Relaxed structures: amorphous Hf31Ti27Zr27Y15 oxide

A learned potential made each cell by melting and quenching, and DFT then relaxed it at 0 K.

A cell of the glass, with its volume free (Hf11O67Ti9Y6Zr9), relaxed in r2SCAN+rVV10:
102
Lattice="10.7784 0 0 0 10.7784 0 0 0 10.7784" pbc="T T T"
O 10.502 6.116 0.092
O 10.263 0.836 0.236
Hf 8.772 4.965 0.188
Y 1.97 6.246 0.23
Y 8.081 1.821 0.314
O 7.057 3.891 0.317
O 1.666 3.953 0.29
O 2.28 1.322 0.43
Ti 6.62 7.948 0.381
Ti 0.436 2.611 0.486
O 8.27 7.23 0.501
O 6.108 0.86 0.623
Hf 2.84 10.02 0.66
O 10.383 8.669 0.772
Zr 5.266 4.666 1.024
O 4.147 2.958 1.154
O 3.033 8.147 1.271
O 9.545 3.287 1.357
O 3.561 5.695 1.718
O 5.785 8.983 1.713
O 8.225 10.673 1.677
Ti 9.972 7.16 1.882
O 6.133 6.449 1.994
Zr 10.053 10.146 2.112
O 3.924 0.191 2.228
O 0.841 2.33 2.298
O 8.692 5.658 2.338
O 0.835 6.601 2.331
O 1.449 10.242 2.289
Hf 2.901 1.94 2.362
Zr 6.244 0.165 2.566
Zr 4.439 7.532 2.648
O 7.596 1.996 2.901
O 6.107 4.241 2.998
O 9.47 8.477 3.195
Hf 9.6 2.703 3.291
Ti 7.102 5.764 3.515
Y 2.071 5.213 3.554
O 3.159 3.334 3.753
O 10.121 0.862 3.92
O 0.031 4.269 3.929
Ti 2.432 10.029 3.874
O 3.899 9.037 4.033
O 5.38 1.215 4.134
O 3.754 6.378 4.2
O 6.786 9.957 4.2
O 6.212 7.355 4.315
Zr 6.537 2.976 4.539
O 2.285 0.965 4.638
O 8.512 3.618 4.734
O 8.536 6.277 4.888
O 1.05 9.437 4.913
Y 8.037 8.486 5.058
Ti 9.964 5.212 5.209
O 6.381 5.077 5.377
Ti 5.786 0.019 5.645
O 0.507 6.572 5.642
Hf 0.333 0.596 5.707
O 2.105 4.664 5.741
Zr 2.898 2.835 5.768
Hf 4.907 6.616 5.796
O 4.953 2.929 5.881
O 9.505 10.017 6.016
O 6.945 1.397 6.332
O 0.904 2.425 6.351
Zr 0.056 8.384 6.523
O 3.286 7.723 6.559
O 6.878 9.597 6.695
O 4.447 0.015 6.864
O 9.579 4.589 6.908
O 9.038 7.572 7.091
O 4.052 5.342 7.186
Hf 2.085 6.061 7.226
Zr 7.671 5.568 7.291
O 1.137 10.284 7.329
Hf 8.237 0.029 7.54
O 9.857 1.331 7.608
O 6.073 6.844 7.556
Hf 5.538 2.381 7.734
O 3.418 2.756 7.794
Hf 10.731 3.321 8.033
O 6.568 4.033 8.003
Y 3.07 9.269 8.064
O 0.859 7.616 8.16
O 1.292 4.735 8.481
Ti 4.747 5.982 8.833
O 9.447 9.815 8.839
O 7.139 1.076 8.943
O 8.396 5.799 9.132
O 3.207 6.917 9.108
Hf 0.263 0.206 9.181
O 1.118 2.083 9.238
O 4.688 1.538 9.421
Y 9.579 7.682 9.451
Zr 3.096 2.783 9.844
O 9.666 3.368 9.789
Ti 5.779 0.019 9.895
O 4.274 4.501 9.87
O 6.88 9.219 9.874
O 1.623 9.727 9.853
O 4.228 9.781 9.94
O 5.667 6.574 10.372

A cell of the glass, with its volume free (Hf11O68Ti10Y4Zr10), relaxed in r2SCAN+rVV10:
103
Lattice="10.8195 0 0 0 10.8195 0 0 0 10.8195" pbc="T T T"
O 4.647 0.233 0.199
Zr 7.952 0.136 0.292
O 5.449 3.889 0.339
Y 9.757 3.607 0.416
O 3.837 8.547 0.415
Hf 8.261 7.722 0.512
O 2.098 4.905 0.632
O 0.867 9.786 0.591
Ti 0.526 0.883 0.713
Zr 3.537 6.565 0.728
Ti 5.077 2.032 1.051
O 6.979 9.16 1.142
Ti 0.516 6.462 1.177
O 0.527 2.591 1.456
O 10.14 7.725 1.553
Hf 6.508 4.927 1.701
Zr 4.966 9.665 1.731
O 3.349 2.225 1.889
O 8.32 3.908 1.965
O 8.806 0.364 2.142
O 4.878 6.065 2.201
O 7.755 6.648 2.249
Hf 1.989 3.701 2.293
O 10.786 4.988 2.284
O 1.947 7.283 2.338
O 5.717 0.703 2.359
Zr 1.101 9.207 2.428
O 5.886 3.127 2.543
O 0.98 0.459 2.581
O 3.112 9.862 2.774
O 5.5 8.314 3.304
Ti 9.179 4.736 3.363
Ti 2.625 0.8 3.516
O 2.716 4.963 3.691
Ti 6.829 7.179 3.82
O 10.405 9.238 3.795
Zr 8.592 10.355 3.881
Hf 5.847 1.963 4.142
O 1.914 2.56 4.064
O 7.253 5.115 4.077
Y 3.489 7.104 4.296
O 9.76 3.478 4.443
O 8.074 8.35 4.45
O 4.169 1.017 4.577
O 6.919 0.307 4.745
O 9.753 6.037 4.721
O 1.83 0.117 5.019
Ti 10.198 7.814 4.98
O 4.991 3.704 5.112
O 9.405 0.609 5.325
O 1.184 7.611 5.289
Hf 2.939 3.932 5.472
O 5.929 6.753 5.457
O 4.14 9.028 5.501
Y 0.396 1.775 5.551
O 7.209 2.789 5.554
Ti 6.547 4.523 5.802
O 3.449 5.786 6.05
O 1.038 3.958 6.165
Hf 10.006 4.62 6.233
Zr 5.939 8.747 6.375
Zr 3.444 10.798 6.402
Zr 7.727 0.938 6.666
O 3.059 2.16 6.701
O 9.925 8.254 6.678
O 8.125 5.187 6.918
O 7.75 9.624 6.858
O 5.48 10.778 7.001
O 9.554 2.762 7.051
Ti 1.055 8.058 7.252
O 2.193 9.371 7.261
O 0.842 1.292 7.747
O 5.742 4.692 7.716
O 10.545 5.708 7.92
Zr 4.228 6.138 7.931
O 5.172 7.899 7.934
O 6.63 1.947 8.09
O 2.183 6.872 8.125
O 9.13 0.494 8.194
O 2.793 4.336 8.436
O 3.437 0.244 8.511
Hf 9.043 9.288 8.457
Ti 10.23 1.973 8.571
Hf 2.538 2.306 8.685
O 0.236 8.87 8.754
Zr 8.659 5.659 8.889
Hf 5.423 0.536 9.065
O 8.213 7.569 9.176
Hf 6.243 3.492 9.333
Hf 1.295 5.387 9.29
O 0.537 3.36 9.376
O 8.326 3.724 9.447
O 7.006 10.19 9.399
O 4.441 2.392 9.488
Y 2.227 9.529 9.707
O 4.344 6.001 9.909
O 1.773 1.059 10.285
O 9.755 1.394 10.547
O 10.233 5.675 10.49
O 1.61 7.095 10.559
O 9.169 9.446 10.552
O 6.698 1.746 10.676
O 7.394 5.812 10.738

A cell of the glass, with its volume free (Hf10O65Ti9Y6Zr9), relaxed in r2SCAN+rVV10:
99
Lattice="10.6652 0 0 0 10.6652 0 0 0 10.6652" pbc="T T T"
Zr 7.62 0.807 0.029
Zr 0.597 1.212 0.128
O 9.554 0.135 0.162
O 5.555 2.166 0.21
O 7.234 9.355 0.238
O 4.12 7.79 0.402
O 9.143 7.455 0.506
O 1.063 8.106 0.584
O 4.544 10.351 0.776
O 2.551 5.049 1.018
O 0.422 2.939 1.069
O 8.277 2.562 1.173
O 10.018 5.126 1.296
O 6.671 7.087 1.266
Hf 2.59 7.148 1.541
Ti 8.254 6.129 1.606
Zr 5.942 9.037 1.696
Ti 2.771 10.336 1.738
Y 9.535 9.256 1.865
O 0.879 0.119 2.013
O 6.844 0.549 1.952
O 4.928 3.934 1.954
Ti 0.946 4.502 2.017
Zr 6.52 2.687 2.225
O 7.465 4.594 2.6
O 2.773 8.797 2.72
O 3.239 0.977 2.822
O 1.313 6.181 2.839
O 4.053 6.572 3.01
O 7.562 8.84 3.164
O 2.062 3.546 3.35
Hf 3.802 4.693 3.438
O 8.941 6.568 3.375
O 9.254 0.481 3.456
O 5.11 9.74 3.656
O 5.431 1.719 3.843
O 10.604 8.921 3.751
O 10.36 4.304 3.915
Hf 0.416 0.206 4.079
Ti 8.47 4.324 4.084
Y 7.297 0.196 4.225
O 7.594 2.725 4.345
Ti 4.041 0.451 4.442
Y 0.419 7.028 4.591
O 5.212 4.373 4.831
Hf 7.824 7.588 4.82
Y 4.03 7.922 4.793
O 2.327 10.592 4.929
Ti 1.148 3.811 5.007
O 0.505 2.077 5.145
O 2.681 5.131 5.179
O 6 7.161 5.305
Ti 5.637 2.713 5.472
O 7.97 5.36 5.496
O 2.012 7.916 5.84
O 3.938 2.056 5.922
O 7.796 9.352 5.918
O 4.263 9.816 6.03
O 0.208 10.331 6.139
O 0.458 5.402 6.228
O 9.455 7.399 6.174
O 6.407 0.934 6.255
Hf 2.141 9.681 6.866
O 9.257 3.313 7.02
O 1.658 3.426 7.005
O 6.376 3.438 7.014
Y 5.818 5.575 6.96
O 3.979 6.785 7.056
Zr 0.155 1.781 7.206
Hf 9.289 5.359 7.184
Hf 2.365 5.534 7.191
Hf 9.425 9.265 7.192
O 9.177 0.627 7.606
Hf 5.498 10.108 7.62
O 1.952 0.972 7.722
Zr 7.641 1.982 7.659
Ti 3.224 2.462 7.733
O 3.846 4.256 7.887
O 7.642 6.092 8.034
O 0.648 8.843 8.175
O 4.544 1.135 8.371
O 3.584 9.396 8.388
O 5.959 8.359 8.544
O 6.891 0.347 8.821
O 8.945 8.231 8.833
O 10.177 5.482 9.034
O 2.142 6.603 8.972
Hf 4.043 7.556 9.06
O 10.627 2.384 9.251
O 5.357 5.982 9.393
O 7.929 2.637 9.47
Zr 0.129 7.441 9.615
O 3.127 2.625 9.749
Zr 7.322 7.233 9.763
Ti 4.173 1.107 10.196
Zr 9.365 3.793 10.456
Y 4.397 4.3 10.479
O 2.388 0.352 10.616
O 7.858 5.231 10.619

A cell of the glass, with its volume free (Hf11O64Ti9Y4Zr9), relaxed in r2SCAN+rVV10:
97
Lattice="10.2989 0 0 0 10.2989 0 0 0 10.2989" pbc="T T T"
O 6.957 1.465 0.073
O 8.629 3.451 0.069
O 7.895 6.166 0.326
O 8.643 8.62 0.261
O 4.395 2.528 0.499
O 3.106 8.292 0.597
O 5.771 7.974 0.698
Hf 2.128 6.35 0.94
Ti 7.289 4.611 1.052
O 0.08 5.697 1.071
Zr 1.717 9.643 1.129
O 3 4.415 1.216
Y 8.973 1.671 1.444
Ti 5.534 1.347 1.466
Hf 2.127 2.433 1.553
O 5.642 5.248 1.843
Hf 9.127 7.238 1.835
O 6.97 0.005 1.902
O 3.4 0.647 1.86
O 0.948 7.749 1.977
O 0.702 0.895 2.111
O 7.016 2.863 2.174
O 0.244 3.292 2.177
Ti 5.38 7.301 2.328
O 8.434 5.159 2.566
O 3.569 6.875 2.583
O 9.163 9.098 2.736
O 1.677 5.46 3.053
O 7.32 7.404 3.05
O 5.292 8.964 3.248
O 5.275 1.532 3.283
Ti 0.013 4.632 3.34
O 1.987 9.44 3.302
O 2.71 2.754 3.496
Y 3.858 4.724 3.606
Hf 3.86 0.011 3.729
O 8.687 1.153 3.689
Hf 7.332 9.411 3.818
O 9.885 6.639 3.992
Zr 1.845 7.364 3.979
Zr 0.037 10.192 4.047
Zr 7.079 2.354 4.161
Zr 7.356 5.596 4.315
O 5.434 6.326 4.289
O 8.521 3.858 4.696
O 0.658 3.831 4.887
O 5.958 3.937 4.925
O 3.471 8.735 5.127
O 3.009 6.173 5.228
O 8.813 9.246 5.227
O 6.636 0.683 5.259
O 3.523 0.931 5.45
O 0.991 0.912 5.464
O 0.989 8.57 5.484
Hf 2.147 2.57 5.573
O 6.239 8.523 5.755
Hf 4.639 7.281 5.913
O 3.696 3.807 5.978
O 8.057 6.139 6.103
Zr 9.6 7.541 6.109
O 0.496 5.957 6.543
Zr 9.602 4.193 6.565
Hf 2.365 9.858 6.578
Ti 5.386 3.866 6.848
Hf 6.146 10.115 7.017
O 7.284 3.866 7.24
O 5.297 5.696 7.169
O 1.157 3.48 7.289
Y 2.466 5.393 7.445
O 2.447 1.519 7.564
O 3.265 7.645 7.561
O 5.663 1.95 7.72
O 9.372 2.34 7.737
O 4.177 9.975 7.774
O 0.686 10.098 7.795
O 8.98 7.926 7.968
O 7.604 0.238 8.298
O 9.262 5.082 8.445
Y 7.355 6.24 8.396
O 6.184 8.338 8.479
Ti 0.742 1.714 8.553
O 3.931 3.701 8.576
Hf 7.602 2.434 8.713
Hf 3.945 1.517 8.959
Ti 9.843 9.243 9.046
Zr 4.269 8.264 9.292
O 1.515 5.596 9.405
O 6.3 4.254 9.692
O 9.781 0.721 9.831
O 4.033 6.184 9.798
Ti 10.272 4.618 9.881
O 0.873 8.493 9.867
O 2.212 0.932 10.006
O 0.972 3.005 9.979
O 4.941 0.028 10.107
Ti 4.473 4.469 10.195
Zr 6.957 9.601 10.184

A cell of the glass, with its volume free (Hf10O65Ti9Y6Zr9), relaxed in r2SCAN+rVV10:
99
Lattice="10.7997 0 0 0 10.7997 0 0 0 10.7997" pbc="T T T"
O 1.557 1.097 0.005
O 8.252 2.233 0.078
Zr 5.994 1.377 0.152
O 1.146 6.714 0.227
Ti 4.326 8.801 0.209
O 8.372 8.042 0.261
O 6.095 5.683 0.413
O 7.461 10.659 0.642
O 9.956 0.508 0.818
Zr 2.166 2.877 0.781
O 3.339 4.659 0.821
O 9.302 5.138 1.1
Zr 10.146 7.333 1.057
Hf 0.81 10.212 1.093
O 5.918 8.15 1.267
O 3.948 1.875 1.64
Ti 8.513 1.361 1.827
O 3.47 7.584 1.82
Zr 2.299 5.998 1.901
O 4.305 10 1.872
Hf 7.571 9.148 1.995
O 6.613 1.732 2.183
O 1.095 3.795 2.225
Y 7.088 5.765 2.386
O 0.138 8.737 2.37
Ti 10.108 4.456 2.579
O 1.703 0.395 2.682
O 9.536 2.556 2.742
O 0.302 6.146 2.711
O 8.567 7.487 2.678
Ti 3.554 0.53 2.79
O 8.631 10.709 3.001
O 5.762 4.155 3.156
Ti 4.71 8.389 3.166
O 6.292 9.42 3.54
O 5.543 6.773 3.673
Ti 5.737 2.471 3.785
O 8.715 4.901 3.769
O 2.993 5.263 3.776
Y 0.37 1.539 4.075
O 4.55 0.954 4.305
O 2.267 2.564 4.305
Y 10.163 7.521 4.322
O 3.515 8.982 4.323
O 10.728 3.7 4.747
O 7.253 2.181 4.769
Ti 1.68 4.436 4.858
Zr 4.931 5.22 4.884
Y 7.46 10.676 4.926
O 8.754 8.994 5.154
O 4.764 3.191 5.345
Zr 8.702 3.506 5.398
O 0.946 6.081 5.384
O 1.58 0.428 5.724
O 6.816 4.994 5.721
O 9.718 1.444 5.805
Zr 3.22 1.935 5.98
O 0.262 8.532 6.12
Y 2.392 9.125 6.233
O 4.124 6.373 6.257
O 2.459 3.903 6.438
O 9.238 6.552 6.398
O 7.093 9.975 6.905
Ti 0.332 6.538 7.138
Hf 8.985 8.626 7.091
Hf 0.109 0.706 7.308
O 8.616 3.896 7.323
Hf 7.62 5.705 7.43
O 4.125 0.652 7.459
O 4.277 8.717 7.485
O 2.071 7.282 7.711
O 1.772 1.887 7.811
O 0.254 4.926 7.997
Ti 4.036 6.902 7.951
O 7.528 7.669 8.071
O 9.571 10.232 8.144
Hf 5.614 10.162 8.166
O 1.57 10.072 8.295
Hf 1.873 3.841 8.515
O 10.46 7.632 8.469
O 5.67 5.968 8.573
O 3.286 5.193 8.737
O 10.025 1.809 8.789
O 6.936 0.666 9.141
Hf 2.784 0.642 9.276
O 8.167 5.561 9.387
Hf 1.464 8.155 9.514
O 3.264 2.735 9.725
Y 9.454 3.846 9.651
O 5.754 8.767 9.679
Zr 8.849 0.452 9.797
O 3.543 7.534 9.89
O 5.878 3.074 10.031
Hf 6.942 7.137 10.032
O 4.56 0.063 10.092
Zr 4.752 4.639 10.09
O 0.828 3.722 10.263
O 10.707 8.97 10.589
O 2.45 9.565 10.748

A cell of the glass, with its volume free (Hf11O64Ti9Y4Zr9), relaxed in r2SCAN+rVV10:
97
Lattice="10.6476 0 0 0 10.6476 0 0 0 10.6476" pbc="T T T"
Hf 5.069 3.628 0.126
O 9.4 6.703 0.114
O 9.063 0.256 0.248
O 1.112 2.162 0.19
O 1.453 5.019 0.178
Hf 7.273 6.482 0.18
O 5.307 10.218 0.218
O 5.432 7.397 0.318
Hf 8.059 2.04 0.414
O 9.451 3.566 0.806
Y 3.314 6.491 0.822
O 1.277 7.506 1.023
Ti 0.762 3.655 1.053
O 7.556 8.53 1.165
O 2.246 0.126 1.406
Ti 5.534 8.902 1.371
O 4.888 5.082 1.676
Ti 8.623 9.89 1.805
O 10.277 9.104 1.855
O 7.327 0.613 1.95
O 4.531 2.586 1.953
O 7.999 5.706 1.969
O 7.19 3.095 2.142
O 3.691 8.44 2.053
Y 10.095 6.774 2.219
Zr 1.655 9.007 2.309
O 2.098 3.228 2.504
Ti 8.701 4.013 2.698
O 10.623 4.69 2.677
O 4.814 0.135 2.909
Hf 3.027 1.29 2.856
O 2.686 5.919 3.103
Zr 6.123 1.653 3.187
O 6.049 8.417 3.212
Hf 3.927 4.278 3.278
O 9.657 2.539 3.514
Y 6.782 6.402 3.675
O 9.016 10.298 3.744
O 8.817 7.312 3.911
O 0.889 7.908 4.015
O 2.639 10.042 3.966
O 1.487 1.493 4.168
Hf 0.815 3.53 4.216
Hf 4.484 9.101 4.228
O 8.237 4.698 4.325
O 4.371 2.387 4.406
O 5.228 5.102 4.531
O 7.216 1.513 4.905
O 2.608 4.226 5.03
Zr 2.1 6.416 5.01
Zr 9.31 1.237 5.066
O 4.073 7.337 5.087
Zr 9.536 8.708 5.078
O 0.256 5.375 5.232
Ti 1.848 0.035 5.619
O 5.113 10.123 5.727
O 0.046 10.387 5.747
Ti 9.05 5.635 5.799
O 0.036 2.662 5.947
O 6.965 6.537 5.976
O 7.767 9.307 5.971
Ti 5.184 6.08 6.316
Hf 4.134 2.873 6.429
O 2.317 9.105 6.45
O 2.597 1.413 6.536
Hf 6.673 0.364 6.617
O 9.335 7.347 6.576
O 8.682 0.871 7.029
O 8.754 4.503 7.033
O 2.836 6.308 7.014
O 5.14 4.496 7.078
Ti 1.119 2.626 7.432
O 5.329 1.643 7.493
O 2.706 3.607 7.649
O 5.304 7.575 7.615
Zr 7.496 8.059 7.634
Zr 3.452 8.317 7.908
O 0.79 1.109 8.379
O 6.579 10.033 8.387
O 0.279 6.303 8.547
O 0.504 3.836 8.594
Hf 2.085 5.269 8.713
O 9.183 8.893 8.746
Zr 9.598 0.287 8.85
O 7.672 6.521 8.887
O 3.594 10.134 8.881
Y 9.156 4.614 9.111
O 8.869 2.215 9.264
Ti 5.172 0.62 9.355
O 2.504 7.349 9.405
Hf 0.14 7.81 9.77
O 0.76 9.755 9.774
O 3.822 1.864 9.915
O 3.825 4.875 9.853
Zr 2.117 0.614 9.996
O 6.263 1.955 10.204
O 6.896 4.511 10.395
